Relaxed structures from a DFT study of 2,3-dimethyl-1,3-butadiene adsorbed on bare Cu(111)

They can include metastable forms and reference structures, such as a clean host or a free molecule. Learned potentials proposed many of the starting structures, and made any amorphous part.

A slab (C6Cu64H10), relaxed in r2SCAN+rVV10 with the first 32 atoms held:
80
Lattice="10.07 0 0 -5.035 8.7209 0 0 0 27" pbc="T T F"
Cu 0 1.454 5
Cu 2.518 1.454 5
Cu 5.035 1.454 5
Cu 7.553 1.454 5
Cu -1.259 3.634 5
Cu 1.259 3.634 5
Cu 3.776 3.634 5
Cu 6.294 3.634 5
Cu -2.518 5.814 5
Cu 0 5.814 5
Cu 2.518 5.814 5
Cu 5.035 5.814 5
Cu -3.776 7.994 5
Cu -1.259 7.994 5
Cu 1.259 7.994 5
Cu 3.776 7.994 5
Cu 1.259 0.727 7.056
Cu 3.776 0.727 7.056
Cu 6.294 0.727 7.056
Cu 8.811 0.727 7.056
Cu 0 2.907 7.056
Cu 2.518 2.907 7.056
Cu 5.035 2.907 7.056
Cu 7.553 2.907 7.056
Cu -1.259 5.087 7.056
Cu 1.259 5.087 7.056
Cu 3.776 5.087 7.056
Cu 6.294 5.087 7.056
Cu -2.518 7.267 7.056
Cu 0 7.267 7.056
Cu 2.518 7.267 7.056
Cu 5.035 7.267 7.056
Cu 2.481 0.016 9.085
Cu 4.998 0.026 9.081
Cu 7.525 0.013 9.094
Cu 10.036 0.015 9.094
Cu 1.226 2.203 9.097
Cu 3.742 2.225 9.125
Cu 6.261 2.197 9.083
Cu 8.777 2.197 9.092
Cu -0.023 4.378 9.096
Cu 2.497 4.37 9.109
Cu 7.518 4.38 9.082
Cu 3.756 6.544 9.135
Cu -1.294 6.568 9.072
Cu 1.225 6.563 9.083
Cu 6.244 6.55 9.115
Cu 4.98 4.4 9.166
Cu -0.055 1.474 11.127
Cu 2.462 1.452 11.102
Cu 4.996 1.472 11.106
Cu 7.512 1.47 11.129
Cu -1.297 3.65 11.119
Cu 1.198 3.638 11.144
Cu 6.272 3.637 11.089
Cu -2.522 5.841 11.085
Cu 2.403 5.848 11.088
Cu -0.073 5.85 11.105
Cu -3.807 8.04 11.117
Cu -1.301 8.025 11.121
Cu 1.201 8.031 11.119
Cu 3.725 8.026 11.128
Cu 3.699 3.672 11.278
Cu 5.041 5.884 11.294
C 2.656 4.368 13.092
H 2.322 5.407 13.168
C 4.732 6.464 13.311
H 1.894 3.666 13.423
C 4.001 4.063 13.428
H 3.717 6.835 13.414
C 5.019 5.096 13.485
H 6.779 3.804 13.617
H 5.497 7.171 13.613
H 3.497 2.012 13.835
H 5.235 2.3 13.803
H -2.969 5.526 13.815
C 6.379 4.735 14.024
C 4.276 2.734 14.087
H 6.312 4.617 15.113
H 4.278 2.864 15.177

A slab (C6Cu64H10), relaxed in r2SCAN+rVV10 with the first 32 atoms held:
80
Lattice="10.07 0 0 -5.035 8.7209 0 0 0 27" pbc="T T F"
Cu 0 1.454 5
Cu 2.518 1.454 5
Cu 5.035 1.454 5
Cu 7.553 1.454 5
Cu -1.259 3.634 5
Cu 1.259 3.634 5
Cu 3.776 3.634 5
Cu 6.294 3.634 5
Cu -2.518 5.814 5
Cu 0 5.814 5
Cu 2.518 5.814 5
Cu 5.035 5.814 5
Cu -3.776 7.994 5
Cu -1.259 7.994 5
Cu 1.259 7.994 5
Cu 3.776 7.994 5
Cu 1.259 0.727 7.056
Cu 3.776 0.727 7.056
Cu 6.294 0.727 7.056
Cu 8.811 0.727 7.056
Cu 0 2.907 7.056
Cu 2.518 2.907 7.056
Cu 5.035 2.907 7.056
Cu 7.553 2.907 7.056
Cu -1.259 5.087 7.056
Cu 1.259 5.087 7.056
Cu 3.776 5.087 7.056
Cu 6.294 5.087 7.056
Cu -2.518 7.267 7.056
Cu 0 7.267 7.056
Cu 2.518 7.267 7.056
Cu 5.035 7.267 7.056
Cu 2.484 0.021 9.086
Cu 5.005 0.022 9.081
Cu 7.542 0.005 9.127
Cu 10.02 0.015 9.107
Cu 1.216 2.193 9.1
Cu 3.746 2.199 9.073
Cu 6.254 2.204 9.082
Cu 8.781 2.195 9.099
Cu -0.035 4.383 9.093
Cu 2.484 4.384 9.085
Cu 4.996 4.402 9.113
Cu 7.515 4.383 9.089
Cu -1.302 6.561 9.095
Cu 1.222 6.561 9.084
Cu 6.237 6.562 9.133
Cu 3.765 6.569 9.166
Cu -0.055 1.499 11.148
Cu 2.494 1.501 11.103
Cu 4.988 1.476 11.121
Cu 7.479 1.504 11.104
Cu 3.711 3.627 11.084
Cu 6.253 3.638 11.116
Cu -1.307 3.666 11.128
Cu 1.198 3.661 11.117
Cu -2.556 5.843 11.12
Cu -0.059 5.842 11.129
Cu 2.436 5.833 11.093
Cu -1.29 8.025 11.12
Cu 1.202 8.02 11.107
Cu -3.787 8.077 11.091
Cu 4.999 5.774 11.287
Cu 3.754 8.037 11.277
C 4.957 8.631 13.049
H -4.063 8.343 13.161
C 5.58 5.758 13.321
H -0.25 0.935 13.376
H -3.631 6.41 13.434
C 3.959 7.678 13.409
C 4.272 6.264 13.481
H 5.753 4.735 13.635
H 2.23 5.488 13.577
H 7.564 0.507 13.833
H 3.5 4.285 13.819
H 1.819 7.616 13.84
C 3.222 5.324 14.008
C 2.714 8.184 14.094
H 3.132 5.459 15.093
H 2.85 8.126 15.182

A slab (C6Cu64H10), relaxed in r2SCAN+rVV10 with the first 32 atoms held:
80
Lattice="10.07 0 0 -5.035 8.7209 0 0 0 27" pbc="T T F"
Cu 0 1.454 5
Cu 2.518 1.454 5
Cu 5.035 1.454 5
Cu 7.553 1.454 5
Cu -1.259 3.634 5
Cu 1.259 3.634 5
Cu 3.776 3.634 5
Cu 6.294 3.634 5
Cu -2.518 5.814 5
Cu 0 5.814 5
Cu 2.518 5.814 5
Cu 5.035 5.814 5
Cu -3.776 7.994 5
Cu -1.259 7.994 5
Cu 1.259 7.994 5
Cu 3.776 7.994 5
Cu 1.259 0.727 7.056
Cu 3.776 0.727 7.056
Cu 6.294 0.727 7.056
Cu 8.811 0.727 7.056
Cu 0 2.907 7.056
Cu 2.518 2.907 7.056
Cu 5.035 2.907 7.056
Cu 7.553 2.907 7.056
Cu -1.259 5.087 7.056
Cu 1.259 5.087 7.056
Cu 3.776 5.087 7.056
Cu 6.294 5.087 7.056
Cu -2.518 7.267 7.056
Cu 0 7.267 7.056
Cu 2.518 7.267 7.056
Cu 5.035 7.267 7.056
Cu 2.477 0.017 9.088
Cu 4.995 0.014 9.092
Cu 7.514 0.015 9.089
Cu 10.035 0.024 9.085
Cu 1.216 2.222 9.121
Cu 3.737 2.193 9.086
Cu 6.257 2.2 9.092
Cu 8.778 2.199 9.083
Cu 2.46 4.364 9.121
Cu 4.996 4.384 9.078
Cu 7.515 4.383 9.076
Cu -1.276 6.545 9.126
Cu 1.201 6.554 9.117
Cu 3.742 6.564 9.073
Cu 6.255 6.567 9.074
Cu -0.012 4.399 9.2
Cu -0.068 1.461 11.104
Cu 2.478 1.464 11.119
Cu 4.987 1.481 11.127
Cu 7.493 1.473 11.121
Cu -1.366 3.638 11.071
Cu 3.76 3.647 11.087
Cu 6.227 3.656 11.115
Cu -2.609 5.843 11.085
Cu 4.988 5.843 11.108
Cu 2.501 5.853 11.056
Cu -3.835 8.018 11.119
Cu -1.323 8.039 11.123
Cu 1.213 8.045 11.108
Cu 3.725 8.022 11.117
Cu 1.228 3.616 11.332
Cu -0.074 5.886 11.331
H -1.542 3.559 13.331
H 2.704 5.919 13.325
C 1.156 2.949 13.437
C 0.005 6.529 13.443
H 0.226 2.399 13.503
C 1.194 4.336 13.506
C -0.031 5.142 13.511
H 0.936 7.079 13.505
H 2.052 2.385 13.671
H -0.89 7.091 13.68
H 3.333 4.333 13.767
H -2.17 5.145 13.773
C -1.321 4.472 13.899
C 2.484 5.007 13.894
H 2.421 5.303 14.948
H -1.257 4.176 14.953

A slab (C6Cu64H10), relaxed in r2SCAN+rVV10 with the first 32 atoms held:
80
Lattice="10.07 0 0 -5.035 8.7209 0 0 0 27" pbc="T T F"
Cu 0 1.454 5
Cu 2.518 1.454 5
Cu 5.035 1.454 5
Cu 7.553 1.454 5
Cu -1.259 3.634 5
Cu 1.259 3.634 5
Cu 3.776 3.634 5
Cu 6.294 3.634 5
Cu -2.518 5.814 5
Cu 0 5.814 5
Cu 2.518 5.814 5
Cu 5.035 5.814 5
Cu -3.776 7.994 5
Cu -1.259 7.994 5
Cu 1.259 7.994 5
Cu 3.776 7.994 5
Cu 1.259 0.727 7.056
Cu 3.776 0.727 7.056
Cu 6.294 0.727 7.056
Cu 8.811 0.727 7.056
Cu 0 2.907 7.056
Cu 2.518 2.907 7.056
Cu 5.035 2.907 7.056
Cu 7.553 2.907 7.056
Cu -1.259 5.087 7.056
Cu 1.259 5.087 7.056
Cu 3.776 5.087 7.056
Cu 6.294 5.087 7.056
Cu -2.518 7.267 7.056
Cu 0 7.267 7.056
Cu 2.518 7.267 7.056
Cu 5.035 7.267 7.056
Cu 2.503 0.013 9.126
Cu 7.494 0.012 9.12
Cu 10.036 0.025 9.086
Cu 1.224 2.198 9.082
Cu 3.738 2.199 9.079
Cu 6.261 2.201 9.077
Cu 8.781 2.199 9.076
Cu -0.033 4.378 9.074
Cu 2.478 4.385 9.085
Cu 4.996 4.382 9.091
Cu 7.521 4.381 9.081
Cu -1.3 6.586 9.121
Cu 1.226 6.584 9.117
Cu 3.741 6.566 9.09
Cu 6.255 6.567 9.085
Cu -0.036 8.713 9.197
Cu -0.049 1.491 11.119
Cu 2.459 1.512 11.105
Cu 4.989 1.543 11.07
Cu 7.523 1.515 11.083
Cu -1.309 3.659 11.107
Cu 1.211 3.662 11.119
Cu 3.721 3.676 11.125
Cu 6.246 3.679 11.113
Cu -2.596 5.822 11.089
Cu -0.054 5.808 11.058
Cu 2.484 5.827 11.106
Cu 4.984 5.841 11.129
Cu -3.849 8.02 11.119
Cu 3.747 8.029 11.118
Cu -1.36 8.028 11.331
Cu 1.256 8.027 11.33
H 5.022 1.729 13.371
H -0.068 5.59 13.362
C 1.796 7.631 13.446
C -1.879 8.408 13.448
H 3.142 0.769 13.497
H 1.81 6.549 13.491
C -0.696 7.688 13.521
C 0.615 8.352 13.521
H -2.814 7.913 13.679
H 2.733 8.126 13.676
H 6.719 1.483 13.777
H -1.764 5.835 13.776
C 5.715 1.081 13.92
C -0.759 6.236 13.916
H 5.45 1.163 14.981
H -0.489 6.152 14.976

The free adsorbate (C6H10), relaxed in r2SCAN+rVV10:
16
C6H10
C -1.767 -0.197 -0.883
C -0.683 -0.357 -0.119
C -0.455 -1.615 0.669
C 0.362 0.69 -0.034
C 0.044 1.984 0.057
C 1.791 0.229 -0.028
H -1.9 0.689 -1.489
H -2.538 -0.957 -0.927
H -1.313 -2.281 0.596
H -0.275 -1.39 1.724
H 0.424 -2.154 0.308
H -0.988 2.306 0.104
H 0.811 2.748 0.099
H 2.004 -0.401 -0.896
H 2.474 1.077 -0.038
H 2.009 -0.372 0.858

A slab (C6Cu64H10), relaxed in rev-vdW-DF2 with the first 32 atoms held:
80
Lattice="10.204 0 0 -5.102 8.8369 0 0 0 27.3591" pbc="T T F"
Cu 0 1.473 5.066
Cu 2.551 1.473 5.066
Cu 5.102 1.473 5.066
Cu 7.653 1.473 5.066
Cu -1.276 3.682 5.066
Cu 1.276 3.682 5.066
Cu 3.826 3.682 5.066
Cu 6.378 3.682 5.066
Cu -2.551 5.891 5.066
Cu 0 5.891 5.066
Cu 2.551 5.891 5.066
Cu 5.102 5.891 5.066
Cu -3.826 8.1 5.066
Cu -1.276 8.1 5.066
Cu 1.276 8.1 5.066
Cu 3.826 8.1 5.066
Cu 1.276 0.737 7.15
Cu 3.826 0.737 7.15
Cu 6.378 0.737 7.15
Cu 8.928 0.737 7.15
Cu 0 2.946 7.15
Cu 2.551 2.946 7.15
Cu 5.102 2.946 7.15
Cu 7.653 2.946 7.15
Cu -1.276 5.155 7.15
Cu 1.276 5.155 7.15
Cu 3.826 5.155 7.15
Cu 6.378 5.155 7.15
Cu -2.551 7.364 7.15
Cu 0 7.364 7.15
Cu 2.552 7.364 7.15
Cu 5.102 7.364 7.15
Cu 2.52 0.015 9.203
Cu 5.066 0.02 9.199
Cu 7.623 0.013 9.208
Cu 10.173 0.016 9.21
Cu 1.244 2.227 9.209
Cu 6.344 2.227 9.198
Cu 8.896 2.227 9.209
Cu 3.794 2.252 9.244
Cu -0.027 4.437 9.208
Cu 2.536 4.424 9.236
Cu 7.618 4.437 9.198
Cu -1.31 6.65 9.196
Cu 1.237 6.65 9.192
Cu 3.815 6.636 9.238
Cu 6.326 6.633 9.24
Cu 5.037 4.455 9.304
Cu 5.074 1.474 11.239
Cu 6.362 3.685 11.229
Cu -2.558 5.916 11.235
Cu 2.466 5.941 11.201
Cu -0.049 1.496 11.277
Cu 2.496 1.47 11.253
Cu 7.618 1.489 11.271
Cu -1.309 3.7 11.267
Cu 1.215 3.693 11.261
Cu -0.049 5.919 11.265
Cu -3.855 8.142 11.259
Cu -1.315 8.124 11.271
Cu 1.227 8.128 11.269
Cu 3.783 8.14 11.262
Cu 3.746 3.68 11.478
Cu 5.084 5.957 11.468
C 2.958 3.988 13.51
H 2.422 4.94 13.529
C 4.663 6.416 13.56
H 3.59 6.609 13.606
H 2.349 3.12 13.768
C 4.337 3.932 13.753
H 7.146 4.161 13.831
C 5.177 5.13 13.766
H 5.291 7.27 13.819
H 5.896 2.392 13.878
H 4.234 1.8 14.084
H -3.038 5.923 14.057
C 4.909 2.642 14.292
C 6.596 5.007 14.268
H 5.022 2.723 15.389
H 6.582 4.861 15.363

A slab (C6Cu64H10), relaxed in vdW-DF2 with the first 32 atoms held:
80
Lattice="10.6168 0 0 -5.3084 9.1944 0 0 0 28.4661" pbc="T T F"
Cu 0 1.533 5.271
Cu 2.655 1.533 5.271
Cu 5.308 1.533 5.271
Cu 7.963 1.533 5.271
Cu -1.327 3.831 5.271
Cu 1.327 3.831 5.271
Cu 3.981 3.831 5.271
Cu 6.636 3.831 5.271
Cu -2.655 6.13 5.271
Cu 0 6.13 5.271
Cu 2.655 6.13 5.271
Cu 5.308 6.13 5.271
Cu -3.981 8.428 5.271
Cu -1.327 8.428 5.271
Cu 1.327 8.428 5.271
Cu 3.981 8.428 5.271
Cu 1.327 0.766 7.439
Cu 3.981 0.766 7.439
Cu 6.636 0.766 7.439
Cu 9.289 0.766 7.439
Cu 0 3.065 7.439
Cu 2.655 3.065 7.439
Cu 5.308 3.065 7.439
Cu 7.963 3.065 7.439
Cu -1.327 5.363 7.439
Cu 1.327 5.363 7.439
Cu 3.981 5.363 7.439
Cu 6.636 5.363 7.439
Cu -2.655 7.662 7.439
Cu 0 7.662 7.439
Cu 2.655 7.662 7.439
Cu 5.308 7.662 7.439
Cu 2.632 0.011 9.586
Cu 5.284 0.012 9.587
Cu 7.938 0.011 9.586
Cu 10.593 0.013 9.589
Cu 1.303 2.309 9.586
Cu 3.957 2.314 9.595
Cu 6.612 2.308 9.58
Cu 9.265 2.311 9.587
Cu -0.025 4.612 9.583
Cu 2.632 4.608 9.59
Cu 5.277 4.614 9.603
Cu 7.94 4.611 9.58
Cu -1.35 6.911 9.584
Cu 1.301 6.911 9.582
Cu 3.962 6.908 9.592
Cu 6.609 6.908 9.592
Cu -0.027 1.544 11.747
Cu 2.626 1.538 11.738
Cu 5.288 1.541 11.738
Cu 7.939 1.543 11.743
Cu -1.35 3.843 11.739
Cu 1.291 3.84 11.727
Cu 6.619 3.836 11.711
Cu -2.67 6.143 11.73
Cu -0.025 6.143 11.742
Cu 2.622 6.152 11.717
Cu -4.003 8.444 11.743
Cu -1.35 8.441 11.747
Cu 1.302 8.442 11.747
Cu 3.955 8.445 11.743
Cu 3.945 3.838 11.766
Cu 5.291 6.151 11.767
H 7.174 3.823 14.55
H 2.79 5.265 14.572
H 5.516 2.157 14.902
H 2.356 3.51 14.893
C 3.121 4.275 14.856
H 4.24 6.766 15.02
C 5.239 6.355 15.073
H 6.05 7.071 15.064
C 4.399 4 15.2
C 5.483 5.031 15.195
C 6.917 4.547 15.331
H -3 5.38 15.258
H 3.899 1.93 15.573
C 4.775 2.578 15.589
H 7.08 4.046 16.291
H 5.213 2.541 16.591

The free adsorbate (C6H10), relaxed in rev-vdW-DF2:
16
C6H10
C 1.499 -0.777 0.739
C 0.724 -0.081 -0.115
C 1.334 0.556 -1.337
C -0.724 0.081 0.115
C -1.499 0.779 -0.738
C -1.334 -0.557 1.336
H 1.104 -1.253 1.634
H 2.569 -0.891 0.558
H 2.411 0.357 -1.381
H 1.186 1.646 -1.336
H 0.875 0.17 -2.26
H -1.103 1.254 -1.633
H -2.568 0.893 -0.558
H -0.877 -0.171 2.26
H -2.412 -0.359 1.379
H -1.185 -1.647 1.335

The free adsorbate (C6H10), relaxed in vdW-DF2:
16
C6H10
C 1.508 -0.778 0.738
C 0.729 -0.082 -0.114
C 1.347 0.559 -1.346
C -0.729 0.082 0.114
C -1.508 0.78 -0.737
C -1.347 -0.56 1.345
H 1.125 -1.254 1.628
H 2.57 -0.889 0.558
H 2.417 0.358 -1.386
H 1.204 1.643 -1.345
H 0.893 0.175 -2.264
H -1.124 1.256 -1.627
H -2.569 0.891 -0.557
H -0.894 -0.176 2.263
H -2.417 -0.36 1.385
H -1.203 -1.644 1.344
